Relaxed structures: amorphous SiO2/HfO2 with an oxide layer of 75% Be and 25% Nb

Each slab has the added oxide between SiO2 below and HfO2 above. Learned potentials melted, quenched and relaxed it. DFT then relaxed only its middle, for up to 12 steps.

A slab (Be6Hf24Nb2O107Si24), relaxed in r2SCAN:
163
Lattice="10.5 0 0 0 10.5 0 0 0 28" pbc="T T F"
O 2.17 0.05 5.231
O 9.89 1.242 5.19
O 4.675 0.869 5.256
O 7.197 1.579 5.433
O 4.207 8.718 5.593
O 5.341 3.475 5.711
Si 0.76 0.581 5.884
Si 3.661 10.243 5.861
Si 5.706 1.906 5.976
O 4.379 6.017 5.97
O 2.787 3.875 6.073
Si 8.631 1.666 6.184
Si 4.265 4.461 6.425
Si 4.683 7.5 6.583
O 0.191 9.733 6.59
O 0.354 4.46 6.741
O 1.183 1.843 6.809
O 8.65 3.185 6.773
O 6.298 7.531 6.845
Si 1.56 3.396 7.02
O 8.454 5.859 7.147
O 8.646 0.603 7.426
Si 9.352 4.511 7.376
O 3.704 10.429 7.486
O 5.608 1.663 7.593
Si 7.62 7.162 7.732
O 8.622 8.437 7.729
Si 9.533 9.768 7.733
O 3.813 7.754 7.939
O 4.452 4.374 8.05
Si 4.726 0.668 8.516
O 2.054 3.38 8.565
O 9.582 4.357 8.973
Si 3.589 3.425 9.186
O 10.105 10.114 9.183
O 7.303 6.881 9.283
O 3.959 1.825 9.367
Si 3.627 7.333 9.486
O 5.568 10.195 9.459
O 2.449 6.237 9.692
O 3.107 8.686 10.214
O 4.94 6.792 10.276
O 10.304 2.143 10.394
Si 9.97 3.766 10.408
Si 10.381 0.504 10.496
Si 6.486 7.112 10.65
O 3.723 4.02 10.651
O 0.615 4.788 10.934
O 1.344 10.441 10.895
Si 5.93 10.132 11.042
Si 1.594 6.051 11.07
O 6.529 8.631 11.211
Si 1.89 8.954 11.238
O 0.984 7.582 11.307
O 7.04 0.756 11.443
O 8.746 4.025 11.426
O 9.433 10.385 11.654
O 7.154 6.173 11.797
O 4.645 10.456 11.943
Be 3.552 4.485 12.048
O 2.505 5.644 12.373
Si 8.031 4.981 12.506
Si 8.149 0.329 12.557
O 2.484 9.235 12.725
Si 3.512 0.001 13.066
O 6.965 3.963 13.183
O 2.981 1.484 13.394
O 4.206 3.968 13.386
O 7.494 9.786 13.544
O 8.923 1.4 13.569
O 9.1 5.561 13.595
Be 2.216 5.907 13.993
Si 5.674 3.946 14.114
O 0.848 6.886 14.329
Be 7.374 8.47 14.297
O 3.432 6.921 14.514
O 0.648 9.556 14.506
O 3.886 9.835 14.481
Si 9.728 6.681 14.649
Nb 10.191 0.557 14.728
O 8.77 7.936 14.673
O 5.464 2.501 14.885
Hf 3.139 2.764 14.951
O 2.031 4.624 14.96
O 6.022 7.989 14.969
O 1.055 1.733 15.137
O 5.726 5.271 15.065
Be 4.951 6.756 15.063
Hf 2.331 8.418 15.14
Be 4.39 10.368 15.81
O 9.78 6.126 16.25
O 5.979 0.034 16.362
O 3.792 1.226 16.358
O 9.547 0.45 16.492
O 3.811 9.123 16.693
O 7.159 3.377 16.782
Hf 0.983 5.011 16.781
O 4.715 6.732 16.83
Nb 5.857 1.885 16.92
O 2.112 3.196 16.868
O 10.132 3.373 16.915
O 4.635 3.591 16.854
O 1.728 7.391 16.918
O 7.252 6.809 16.997
Hf 5.987 8.456 16.971
Hf 6.104 5.153 17.214
Hf 0.901 1.627 17.304
O 1.471 10.15 17.253
Be 1.124 8.666 17.917
O 7.52 1.453 18.171
Hf 8.869 6.767 18.208
O 7.6 8.876 18.178
Hf 8.682 3.323 18.274
O 2.374 5.222 18.288
Hf 3.428 3.428 18.426
Hf 3.372 7.032 18.351
Hf 3.281 10.3 18.373
Hf 8.787 10.373 18.352
O 7.682 5.05 18.611
O 10.152 8.569 18.596
O 4.949 1.72 18.665
O 10.213 5.253 18.698
O 2.333 1.622 18.768
O 10.058 1.611 18.834
O 4.912 8.624 18.812
O 4.874 5.128 18.859
O 2.298 8.648 19.006
O 3.762 3.384 20.441
O 9.013 3.377 20.437
O 3.755 6.893 20.445
O 9.007 6.887 20.438
O 3.753 10.39 20.442
O 9.004 10.388 20.435
O 1.041 3.385 20.629
O 6.29 3.385 20.629
O 1.033 6.887 20.636
O 6.282 6.888 20.639
O 1.031 10.388 20.636
O 6.281 10.386 20.637
Hf 5.169 1.637 20.924
Hf 10.419 1.637 20.921
Hf 5.173 5.135 20.925
Hf 10.424 5.133 20.92
Hf 5.166 8.639 20.93
Hf 10.418 8.638 20.922
Hf 2.506 3.385 22.023
Hf 7.758 3.382 22.02
Hf 2.504 6.887 22.027
Hf 7.757 6.885 22.023
Hf 2.502 10.388 22.026
Hf 7.754 10.386 22.022
O 3.797 1.638 22.398
O 9.047 1.632 22.395
O 1.36 5.135 22.449
O 3.801 5.136 22.394
O 6.613 5.133 22.45
O 9.052 5.131 22.388
O 1.355 8.638 22.449
O 3.796 8.643 22.402
O 9.048 8.637 22.393
O 1.355 1.64 22.451
O 6.607 1.639 22.45
O 6.608 8.636 22.452

A slab (Be6Hf24Nb2O107Si24), relaxed in r2SCAN:
163
Lattice="10.5 0 0 0 10.5 0 0 0 28" pbc="T T F"
O 2.688 8.373 5.16
O 5.634 8.903 5.2
O 8.114 7.74 5.257
O 8.917 5.226 5.492
O 0.233 7.231 5.481
O 9.83 2.774 5.705
O 2.514 5.866 5.83
O 7.098 3.295 5.909
Si 9.237 6.753 5.92
Si 4.132 8.754 5.862
O 1.936 1.716 5.98
Si 1.753 7.309 6.007
Si 7.04 8.724 6.004
O 4.581 2.198 6.17
Si 8.638 3.799 6.205
O 4.945 4.82 6.15
O 7.721 10.191 6.223
Si 0.407 1.832 6.532
O 3.812 10.216 6.47
O 10.269 0.332 6.576
Si 5.612 3.394 6.574
Si 3.354 1.25 6.681
Si 3.883 5.871 6.725
O 4.424 7.41 6.75
Si 8.854 0.055 7.336
O 9.16 6.843 7.543
O 6.888 8.104 7.526
O 1.863 7.658 7.627
O 8.757 3.938 7.832
O 0.353 2.418 8.07
O 3.043 1.366 8.25
O 8.46 1.379 8.186
O 5.71 3.415 8.178
O 3.432 5.638 8.28
Si 8.254 7.881 8.397
O 9.001 9.326 8.38
Si 9.342 2.672 8.664
Si 2.546 6.866 8.905
Si 5.407 3.204 9.736
O 1.349 6.112 9.695
Si 2.881 1.655 9.85
O 3.494 7.86 9.763
O 7.894 7.423 9.869
O 3.861 2.914 10.099
O 6.319 1.962 10.203
O 9.477 2.901 10.241
O 1.425 2.04 10.446
O 5.825 4.493 10.594
O 3.271 0.396 10.806
Si 0.727 5.814 11.137
Si 4.392 8.032 11.135
O 5.784 8.808 11.142
O 9.695 6.238 11.231
Si 0.255 2.776 11.251
Si 8.344 7.049 11.367
O 7.693 0.224 11.634
O 0.762 4.271 11.638
Be 7.132 9.334 11.643
Si 6.865 1.568 11.668
O 4.626 6.515 11.672
Si 5.794 5.449 11.867
O 7.269 6.079 12.039
O 1.523 6.78 12.139
O 3.361 8.723 12.204
Si 2.679 10.207 12.167
O 7.712 2.799 12.315
O 8.325 8.379 12.294
O 1.089 10.199 12.281
O 10.267 2.027 12.644
O 5.577 1.397 12.677
Be 10.439 0.43 12.905
O 5.732 4.82 13.37
O 3.254 0.309 13.6
Be 9.026 8.575 13.787
Hf 8.636 2.996 13.993
O 3.11 5.802 13.993
Nb 1.678 6.961 13.992
O 9.522 10.153 14.029
O 10.244 7.523 14.061
Si 5.343 1.959 14.156
O 4.123 2.983 14.277
Be 6.904 5.32 14.301
O 8.443 4.962 14.485
O 6.816 2.473 14.783
O 2.395 8.449 14.861
Hf 4.367 4.763 15.085
O 8.154 8.097 15.111
Nb 3.772 9.764 15.116
O 9.515 1.836 15.347
O 0.846 5.675 15.264
O 5.259 8.651 15.291
O 5.165 0.848 15.364
Si 9.384 0.239 15.555
O 6.143 5.679 15.58
Hf 9.408 6.473 15.619
O 7.922 0.062 16.414
Hf 6.791 8.443 16.643
O 3.277 5.793 16.701
O 10.305 10.088 16.709
O 3.083 10.365 16.707
O 5.002 3.578 16.76
Hf 6.386 1.559 16.948
O 7.485 3.277 17.144
O 10.03 4.268 17.17
Hf 1.274 5.188 17.222
O 8.002 6.629 17.152
O 2.038 3.224 17.321
O 10.443 6.835 17.501
Hf 6.533 5.12 17.559
O 5.802 9.974 17.677
O 5.636 7.19 17.763
Be 1.406 2.009 18.083
Be 9.07 7.187 18.246
Hf 9.003 3.233 18.45
Hf 3.811 3.339 18.406
Hf 9.24 10.447 18.406
O 5.047 1.707 18.451
O 10.452 1.68 18.467
Hf 3.884 6.686 18.484
Hf 3.997 10.357 18.493
O 8.393 8.603 18.637
O 7.867 1.38 18.811
O 5.034 4.967 18.889
O 3.085 8.522 18.89
O 2.598 1.454 18.957
O 7.932 4.9 19.03
O 2.421 5.157 18.991
O 3.883 3.274 20.597
O 9.134 3.266 20.599
O 3.889 6.766 20.597
O 9.138 6.769 20.596
O 3.888 10.264 20.6
O 9.137 10.266 20.599
O 1.358 3.267 20.794
O 6.608 3.268 20.793
O 1.364 6.769 20.788
O 6.613 6.769 20.796
O 1.361 10.268 20.794
O 6.612 10.266 20.79
Hf 2.474 1.518 21.083
Hf 7.725 1.518 21.083
Hf 2.477 5.018 21.081
Hf 7.725 5.018 21.082
Hf 2.481 8.518 21.083
Hf 7.73 8.518 21.084
Hf 5.138 3.268 22.18
Hf 10.388 3.266 22.183
Hf 5.142 6.767 22.183
Hf 10.395 6.767 22.178
Hf 5.145 10.266 22.181
Hf 10.392 10.265 22.182
O 1.038 1.516 22.61
O 3.848 1.523 22.552
O 6.288 1.516 22.606
O 9.097 1.518 22.556
O 1.039 5.018 22.604
O 3.845 5.021 22.557
O 6.287 5.016 22.607
O 9.098 5.02 22.553
O 1.045 8.516 22.606
O 3.853 8.517 22.557
O 6.294 8.519 22.608
O 9.104 8.519 22.556

A slab (Be6Hf24Nb2O107Si24), relaxed in r2SCAN:
163
Lattice="10.5 0 0 0 10.5 0 0 0 28" pbc="T T F"
O 8.064 9.692 5.079
O 6.904 7.275 5.321
O 8.141 2.042 5.521
O 1.685 6.778 5.59
O 9.667 7.594 5.595
O 1.143 9.414 5.584
O 4.306 6.373 5.717
Si 8.178 8.204 5.785
O 1.596 1.596 5.898
O 2.412 4.269 5.958
Si 8.206 0.493 6.074
Si 0.683 7.931 6.118
Si 2.838 5.842 6.244
O 10.346 3.455 6.273
Si 5.647 7.048 6.373
Si 0.858 0.258 6.466
Si 1.409 3.101 6.531
O 9.749 0.4 6.588
Si 8.802 3.103 6.597
O 8.108 4.556 6.772
O 5.395 8.51 7.102
O 6.993 0.261 7.169
O 7.948 8.412 7.405
O 6.148 6.028 7.521
O 0.767 7.976 7.748
O 2.857 6.079 7.838
Si 6.639 9.309 7.838
O 8.52 2.298 7.994
O 1.36 10.481 7.989
O 1.627 2.932 8.118
Si 7.375 5.182 8.089
Si 0.899 9.18 8.839
O 6.852 3.969 9.023
O 8.238 6.054 9.149
O 9.807 9.534 9.289
Si 8.096 2.941 9.439
Si 2.759 5.543 9.361
O 6.927 9.632 9.403
Si 2.467 2.795 9.477
O 3.456 4.076 9.479
O 1.148 5.381 9.642
O 3.31 1.475 9.813
O 9.392 3.781 10.013
Si 8.412 9.439 10.083
O 1.672 8.805 10.186
O 7.621 1.8 10.474
O 3.57 6.415 10.464
O 1.312 2.966 10.597
Si 0.346 4.265 10.552
Si 7.742 6.37 10.68
O 8.174 7.946 10.716
O 6.178 5.997 10.823
Si 3.938 1.201 11.296
O 4.256 10.126 11.376
O 5.244 2.108 11.508
Si 4.775 6.328 11.573
O 8.684 9.998 11.596
Si 1.269 8.925 11.783
Si 6.814 1.996 11.911
O 0.34 5.006 11.997
O 8.556 6.009 12.001
O 0.003 7.91 12.086
Be 8.985 8.419 12.104
O 0.847 10.464 12.067
O 5.042 7.801 12.168
O 2.877 1.601 12.447
Be 10.052 6.312 12.396
O 7.405 3.313 12.564
Si 4.139 9.058 12.601
O 2.575 8.561 12.664
O 4.416 5.332 12.815
O 6.849 0.656 12.916
Be 7.787 9.958 12.86
Si 1.375 1.23 12.963
O 0.42 2.514 13.029
O 8.081 8.473 13.45
Be 6.926 3.755 13.932
O 4.729 9.709 13.943
Hf 0.472 4.255 13.971
O 9.966 6.153 14.058
O 2.252 4.956 14.291
Si 3.79 5.452 14.344
O 7.175 5.266 14.427
O 1.473 0.757 14.493
Nb 8.232 6.74 14.527
O 6.181 2.61 14.677
O 4.087 6.977 14.842
Hf 5.827 0.599 14.896
O 7.741 0.315 15.486
O 9.874 3.7 15.493
O 4.47 4.467 15.473
O 4.124 1.583 15.614
Be 5.044 2.967 15.683
O 2.771 9.262 16.026
Hf 2.347 0.76 16.211
O 8.28 7.14 16.294
Nb 4.099 8.104 16.467
Hf 9.15 0.884 16.642
O 5.4 9.742 16.654
O 0.364 10.317 16.869
O 1.335 2.495 17.005
O 0.523 5.91 17.143
O 5.748 3.178 17.168
O 3.26 6.417 17.175
O 5.845 6.728 17.246
Hf 10.119 4.191 17.411
Hf 4.82 5.012 17.506
O 8.76 2.508 17.692
O 3.396 0.979 18.197
O 8.421 4.944 18.197
Hf 7.594 6.79 18.335
O 3.815 8.521 18.345
O 8.608 10.439 18.276
Hf 7.068 3.006 18.648
O 3.279 4.336 18.583
Hf 1.838 6.18 18.551
Hf 4.944 10.096 18.576
Hf 0.008 9.658 18.722
Hf 2.268 2.574 18.764
O 8.912 8.181 18.994
O 1.068 8.009 19.13
O 6.418 8.552 19.132
O 6.176 1.197 19.184
O 0.835 4.352 19.153
O 6.085 4.731 19.178
O 0.803 1.03 19.251
Be 7.829 9.346 19.271
O 2.248 2.856 20.819
O 7.503 2.853 20.828
O 7.503 6.346 20.824
O 2.252 6.352 20.819
O 2.248 9.849 20.819
O 7.497 9.856 20.826
O 4.973 2.852 21.013
O 10.224 2.856 21.023
O 4.976 6.352 21.021
O 10.225 6.356 21.016
O 4.972 9.855 21.021
O 10.218 9.852 21.011
Hf 0.833 1.102 21.299
Hf 6.088 1.104 21.31
Hf 0.839 4.606 21.304
Hf 6.09 4.601 21.307
Hf 0.837 8.106 21.301
Hf 6.086 8.104 21.307
Hf 3.5 2.852 22.403
Hf 8.752 2.853 22.414
Hf 3.5 6.351 22.407
Hf 8.753 6.353 22.409
Hf 3.497 9.852 22.406
Hf 8.751 9.852 22.408
O 2.201 1.102 22.772
O 4.642 1.107 22.831
O 7.454 1.107 22.787
O 9.896 1.098 22.827
O 2.202 4.608 22.782
O 4.644 4.598 22.826
O 7.455 4.602 22.785
O 9.898 4.608 22.832
O 2.205 8.104 22.776
O 4.646 8.102 22.832
O 7.457 8.102 22.777
O 9.899 8.105 22.829

A slab (Be6Hf24Nb2O107Si24), relaxed in r2SCAN:
163
Lattice="10.5 0 0 0 10.5 0 0 0 28" pbc="T T F"
O 3.106 8.949 5.146
O 0.48 10.253 5.175
O 5.95 8.423 5.297
O 4.925 0.256 5.627
O 8.492 9.428 5.734
Si 4.584 9.181 5.824
O 8.967 1.576 5.875
Si 1.683 9.349 5.869
O 7.892 6.78 5.972
Si 9.61 0.079 6.053
Si 7.364 8.308 6.141
O 0.907 7.991 6.263
O 6.48 2.259 6.39
O 8.209 4.13 6.566
O 10.202 5.732 6.685
Si 5.309 1.259 6.831
Si 8.014 2.541 6.798
Si 8.597 5.654 6.916
O 3.987 2.076 7.199
O 2.145 10.183 7.181
Si 0.682 6.831 7.341
O 4.511 8.769 7.418
O 10.131 0.107 7.611
O 2.105 6.207 7.713
O 7.072 8.589 7.725
O 5.833 0.377 8.094
Si 1.116 0.447 8.174
O 1.533 2.036 8.159
O 8.243 2.182 8.369
Si 3.064 2.583 8.397
Si 5.747 9.278 8.363
O 3.358 4.165 8.465
O 8.265 6.064 8.466
O 0.012 7.313 8.746
Si 2.675 5.5 9.032
Si 9.198 6.809 9.572
O 3.564 1.791 9.733
Si 8.472 3.017 9.707
O 9.937 3.642 9.681
O 1.156 10.324 9.693
O 3.713 6.389 9.852
O 5.46 8.955 9.885
O 7.273 4.093 9.987
O 1.552 5.01 10.099
O 8.368 7.956 10.342
O 4.763 3.858 10.82
Si 0.169 4.605 10.778
O 9.69 5.906 10.822
O 8.404 2.024 10.977
Si 4.374 2.306 11.006
Si 6.203 4.517 11.121
Be 4.554 6.653 11.058
O 5.816 1.573 11.186
Si 0.813 10.126 11.26
O 5.946 6.021 11.485
Si 5.373 9.11 11.477
O 9.75 9.755 11.508
Si 8.449 8.791 11.717
O 6.914 9.293 11.948
O 1.004 1.089 11.981
Si 7.151 2.037 11.966
O 4.388 7.904 12.039
O 1.852 9.126 12.071
O 4.344 10.203 12.093
O 0.291 3.975 12.225
O 3.403 2.265 12.281
O 6.756 3.627 12.507
Si 2.182 1.513 12.973
Si 3.259 9.271 12.969
O 7.603 1.042 13.104
O 8.758 8.119 13.189
Be 0.234 3.117 13.414
O 2.746 0.261 13.863
O 1.667 2.524 14.135
O 5.312 0.648 14.399
O 3.472 8.444 14.399
Si 6.881 0.905 14.542
O 9.787 2.589 14.467
Hf 6.031 4.424 14.647
O 4.466 3.337 14.674
Nb 9.426 8.502 14.922
O 7.081 2.444 15.11
O 5.027 6.171 15.108
O 10.444 6.923 15.143
Be 8.527 3.053 15.192
O 8.121 4.704 15.192
O 0.272 9.644 15.304
O 7.714 10.215 15.277
Hf 3.845 1.583 15.351
O 0.474 4.705 15.573
Be 9.535 5.469 15.617
Be 1.205 6.024 15.666
Hf 0.652 2.826 16.071
Nb 4.28 7.729 16.057
O 5.534 8.995 16.383
O 8.552 8.119 16.548
O 2.475 6.172 16.57
O 2.014 0.991 16.677
O 2.664 3.314 16.719
O 5.077 1.338 16.843
O 9.069 2.888 16.776
O 5.872 4.279 16.754
O 9.186 5.729 17.14
Hf 3.962 4.786 17.344
O 2.606 8.6 17.325
Hf 7.315 9.633 17.269
Hf 0.914 9.849 17.288
O 9.302 0.079 17.382
Hf 7.722 4.392 17.448
O 5.046 6.799 17.657
O 0.517 2.781 18.189
O 0.232 8.264 18.358
Hf 9.261 1.695 18.505
Hf 9.092 7.104 18.538
Hf 5.614 1.881 18.627
Hf 2.424 1.997 18.553
Hf 1.941 6.99 18.564
O 7.467 2.909 18.745
O 4.114 3.243 18.747
O 7.257 8.171 18.671
O 7.197 0.42 18.867
Be 6.155 7 18.87
O 0.664 0.454 19.011
O 3.401 5.648 19.034
O 7.319 5.723 18.979
O 3.883 0.644 19.068
O 0.376 5.859 19.055
O 2.127 1.677 20.652
O 5.628 1.677 20.655
O 9.128 1.678 20.655
O 2.129 6.929 20.661
O 5.628 6.925 20.658
O 9.132 6.929 20.658
O 5.631 9.648 20.85
O 2.132 4.401 20.85
O 5.63 4.398 20.852
O 9.131 4.402 20.855
O 2.131 9.65 20.853
O 9.13 9.65 20.852
Hf 0.38 0.265 21.136
Hf 3.882 0.262 21.135
Hf 7.382 0.264 21.139
Hf 0.381 5.516 21.143
Hf 3.881 5.515 21.14
Hf 7.381 5.513 21.14
Hf 2.131 2.926 22.238
Hf 5.63 2.926 22.241
Hf 9.13 2.926 22.241
Hf 2.129 8.179 22.246
Hf 5.63 8.177 22.242
Hf 9.13 8.178 22.242
O 0.38 1.631 22.608
O 3.88 1.631 22.606
O 7.381 1.63 22.612
O 0.379 6.883 22.616
O 3.882 6.881 22.614
O 7.381 6.882 22.611
O 0.383 4.072 22.665
O 3.88 4.072 22.666
O 7.379 4.072 22.667
O 0.38 9.325 22.665
O 3.881 9.323 22.666
O 7.379 9.323 22.666

A slab (Be6Hf24Nb2O107Si24), relaxed in r2SCAN:
163
Lattice="10.5 0 0 0 10.5 0 0 0 28" pbc="T T F"
O 5.563 3.87 5.207
O 8.309 4.967 5.221
O 2.836 3.386 5.441
O 0.028 6.51 5.48
O 0.514 9.245 5.596
O 0.252 3.848 5.704
O 1.137 1.319 5.899
Si 7.028 4.199 5.909
Si 9.777 5.136 5.943
O 6.629 0.207 6.101
O 9.182 0.542 6.12
O 7.637 2.713 6.117
Si 4.324 3.213 6.083
O 4.456 1.588 6.212
Si 1.472 2.885 6.177
Si 0.607 7.782 6.31
O 4.326 9.26 6.26
Si 0.201 0.11 6.431
Si 7.81 1.194 6.617
O 2.194 7.564 6.629
Si 5.103 0.162 6.653
O 6.644 5.121 7.204
Si 3.623 8.075 7.199
O 4.559 6.758 7.413
O 4.365 4.037 7.505
O 9.522 5.233 7.53
O 10.154 7.907 7.634
O 1.792 2.909 7.769
Si 5.218 5.362 7.972
O 0.399 10.289 8.053
O 7.838 1.337 8.218
O 5.194 0.178 8.261
O 3.38 8.829 8.625
Si 10.381 8.952 8.866
Si 9.586 4.765 9.068
O 8.331 3.763 9.347
Si 4.691 9.56 9.33
Si 1.679 3.029 9.355
O 6.053 8.626 9.418
O 0.338 3.894 9.536
O 5.534 5.525 9.526
Si 8.215 2.151 9.574
O 8.848 8.987 9.556
O 0.91 8.252 9.835
O 9.721 6.088 10.005
O 1.522 1.619 10.13
O 2.844 3.846 10.107
O 9.501 1.525 10.333
Si 7.436 8.675 10.321
Be 6.326 6.322 10.419
O 7.037 1.905 10.643
O 1.862 6.189 10.723
Si 0.45 6.928 10.671
O 4.291 10.057 10.82
O 7.263 7.245 11.121
Si 0.348 1.261 11.199
Si 2.53 4.851 11.353
O 7.207 9.821 11.43
O 0.406 10.174 11.558
Si 7.053 0.874 11.879
O 4.019 5.221 11.903
O 10.351 7.594 12.034
Si 4.263 0.244 12.306
O 5.603 1.123 12.52
O 1.559 4.401 12.497
O 2.949 1.041 12.621
O 0.5 2.031 12.622
Si 0.525 8.963 12.611
O 8.265 1.021 12.947
O 2.002 8.514 13.154
O 6.23 5.328 13.338
Si 4.613 5.594 13.33
Be 1.833 1.64 13.389
O 4.724 7.235 13.445
Be 0.857 3.523 13.508
O 4.384 9.699 13.587
Be 3.563 8.325 13.733
O 10.3 9.393 14.027
Hf 6.791 7.343 14.067
Be 7.394 4.755 14.173
O 8.432 5.997 14.233
O 1.949 2.68 14.511
O 10.368 4.186 14.577
O 3.825 4.952 14.556
Nb 8.598 0.358 14.708
O 7.656 8.99 14.72
Si 9.813 5.627 15.074
O 7.351 3.713 15.176
O 0.338 6.873 15.178
O 7.037 1.037 15.32
O 9.841 1.554 15.325
O 3.145 8.274 15.324
Nb 1.33 8.631 15.273
O 1.874 10.49 15.27
O 4.573 1.941 15.415
Hf 3.858 0.081 15.477
Hf 3.27 3.506 15.717
O 6.367 7.07 15.899
Hf 6.508 2.619 16.482
Hf 10.254 3.07 16.622
O 9.396 5.083 16.585
O 5.275 9.683 16.633
O 8.569 10.164 16.849
O 1.637 4.033 16.893
Hf 7.144 8.682 16.884
O 4.947 3.914 16.974
O 0.896 8.844 17.121
O 3.25 0.805 17.441
O 8.454 2.577 17.451
O 8.599 7.558 17.702
O 3.321 6.399 17.933
O 0.183 1.429 17.992
Be 10.148 8.155 18.091
O 6.456 1.374 18.249
Hf 8.688 0.784 18.443
Hf 4.825 5.244 18.438
Hf 1.547 10.401 18.355
Hf 4.963 0.013 18.468
Hf 1.66 5.394 18.473
Hf 8.823 5.662 18.47
O 0.183 6.769 18.624
O 6.892 4.937 18.719
O 6.636 9.26 18.84
O 10.287 4.216 18.895
O 3.247 9.423 19.029
O 10.157 9.529 19.004
O 3.292 4.119 19.057
O 1.534 0.155 20.58
O 5.039 0.152 20.579
O 8.537 0.156 20.58
O 1.543 5.405 20.593
O 5.042 5.404 20.593
O 8.545 5.409 20.599
O 1.538 2.878 20.784
O 5.041 2.877 20.781
O 8.541 2.881 20.788
O 1.543 8.125 20.776
O 5.041 8.123 20.777
O 8.542 8.128 20.785
Hf 3.291 3.993 21.073
Hf 6.79 3.995 21.078
Hf 10.291 3.996 21.081
Hf 3.292 9.241 21.059
Hf 6.79 9.241 21.063
Hf 10.293 9.243 21.061
Hf 1.538 1.403 22.167
Hf 5.039 1.403 22.166
Hf 8.538 1.403 22.169
Hf 1.544 6.659 22.175
Hf 5.042 6.657 22.176
Hf 8.544 6.66 22.181
O 3.289 0.11 22.531
O 6.787 0.108 22.536
O 10.286 0.108 22.536
O 3.294 5.362 22.548
O 10.289 2.55 22.602
O 3.289 2.551 22.597
O 6.787 2.55 22.6
O 6.792 5.362 22.553
O 10.299 5.362 22.556
O 3.292 7.807 22.596
O 6.79 7.805 22.597
O 10.296 7.806 22.595

A slab (Be6Hf24Nb2O107Si24), relaxed in r2SCAN:
163
Lattice="10.5 0 0 0 10.5 0 0 0 28" pbc="T T F"
O 8.124 0.929 5.22
O 9.106 3.44 5.42
O 7.974 6.078 5.363
O 7.489 8.835 5.437
O 5.513 0.102 5.533
O 0.269 1.223 5.492
Si 9.298 1.867 5.858
Si 7.098 10.354 5.881
O 2.879 0.58 6.032
O 4.642 2.486 6.124
Si 8.251 4.642 6.142
Si 7.268 7.373 6.117
O 5.643 7.14 6.157
O 6.774 4.021 6.342
O 1.047 9.253 6.296
Si 1.318 0.357 6.412
Si 4.408 0.924 6.416
O 4.247 4.987 6.379
O 2.831 7.26 6.476
Si 5.257 3.793 6.811
Si 4.265 6.544 6.799
Si 1.547 7.996 7.202
O 7.22 0.104 7.493
O 9.171 1.807 7.478
O 9.016 5.047 7.531
O 0.276 7.023 7.485
O 8.074 7.434 7.55
O 1.049 0.831 7.949
O 4.71 0.629 8.006
Si 9.333 6.546 8.105
O 5.75 8.758 8.31
O 5.366 3.629 8.423
O 4.401 6.579 8.421
Si 6.03 10.327 8.547
Si 10.263 1.562 8.63
O 2.059 8.61 8.61
O 2.837 3.448 8.983
O 0.228 2.927 9.329
Si 5.338 7.549 9.314
O 9.491 0.481 9.567
Si 4.333 3.719 9.633
O 9.31 6.41 9.689
O 6.387 0.274 10.03
O 6.666 6.974 9.99
Si 1.628 3.139 10.104
Si 2.551 8.364 10.139
O 4.173 8.075 10.396
O 4.431 5.084 10.538
O 4.73 2.567 10.668
Si 8.162 7.015 10.664
O 1.727 7.111 10.684
O 8.647 8.57 10.745
O 1.829 1.724 10.935
Si 9.266 10.068 10.876
O 1.418 4.445 11.059
O 2.717 9.665 11.245
O 0.265 9.983 11.46
Si 6.587 0.144 11.664
O 7.125 3.482 11.674
Si 1.591 0.358 11.802
Si 1.617 5.889 11.776
O 8.194 0.274 11.852
O 5.82 9.247 11.942
Si 5.699 2.822 11.969
O 8.138 6.077 11.974
Be 4.242 9 11.978
Si 4.537 5.368 12.161
O 5.804 1.292 12.47
Be 7.679 4.6 12.501
O 5.617 6.496 12.508
O 3.029 5.827 12.578
O 0.461 6.363 12.806
O 4.846 3.92 12.866
Be 5.827 8.083 13.097
Be 7.142 6.407 13.285
O 1.589 0.608 13.363
O 4.225 8.403 13.44
O 7.201 7.835 13.815
O 7.235 4.984 13.959
Be 8.096 9.057 14.121
O 9.739 9.034 14.221
O 7.251 10.293 14.292
Nb 0.473 7.389 14.474
O 1.81 8.758 14.836
O 6.106 2.489 14.932
Be 2.975 5.028 14.957
O 2.018 6.305 15.019
Hf 0.549 0.097 15.053
O 2.574 3.603 15.108
O 4.44 5.717 15.076
Hf 3.631 7.633 15.151
O 9.81 1.745 15.524
Hf 6.054 4.276 15.475
Hf 6.461 0.716 15.76
O 9.877 6.868 15.798
O 1.693 0.968 16.41
O 5.058 8.237 16.391
O 4.68 0.396 16.561
O 7.82 4.28 16.7
Hf 2.509 2.793 16.848
O 0.203 9.478 16.814
Nb 9.301 2.707 17.036
O 4.438 3.753 16.975
O 7.739 9.677 16.973
O 7.618 1.773 17.101
O 0.616 3.687 17.076
Hf 9.195 8.172 17.355
O 7.357 7.113 17.502
Si 5.886 7.846 17.726
O 2.419 6.073 17.844
O 9.758 1.342 18.343
Hf 1.102 0.032 18.4
O 9.682 6.473 18.435
O 5.133 6.629 18.403
Hf 4.348 0.188 18.519
Hf 4.139 4.981 18.533
Hf 0.817 5.199 18.485
Hf 7.779 5.242 18.525
Hf 7.831 0.338 18.613
O 2.698 1.342 18.569
O 9.316 3.923 18.891
O 5.927 9.038 18.851
O 2.555 9.283 18.903
O 6.021 1.103 18.964
O 2.44 3.844 18.983
O 6.105 4.22 19.023
O 9.425 9.256 19.027
O 0.763 5.084 20.634
O 4.26 5.093 20.631
O 7.759 5.094 20.634
O 0.759 10.334 20.63
O 4.259 10.341 20.626
O 7.759 10.341 20.628
O 0.761 2.558 20.824
O 4.26 2.566 20.827
O 7.763 2.567 20.822
O 0.76 7.808 20.815
O 4.261 7.815 20.829
O 7.759 7.815 20.827
Hf 2.51 3.68 21.116
Hf 6.011 3.684 21.112
Hf 9.513 3.682 21.115
Hf 2.509 8.928 21.108
Hf 6.009 8.932 21.114
Hf 9.511 8.93 21.109
Hf 0.759 1.091 22.215
Hf 4.259 1.093 22.212
Hf 7.76 1.097 22.211
Hf 0.76 6.346 22.213
Hf 4.259 6.343 22.217
Hf 7.759 6.347 22.218
O 2.508 2.24 22.644
O 6.012 2.244 22.636
O 9.51 2.243 22.641
O 2.513 5.051 22.588
O 6.008 5.053 22.586
O 9.51 5.053 22.587
O 2.505 7.493 22.639
O 6.01 7.495 22.645
O 9.513 7.495 22.638
O 2.508 10.298 22.58
O 6.007 10.303 22.583
O 9.509 10.301 22.582
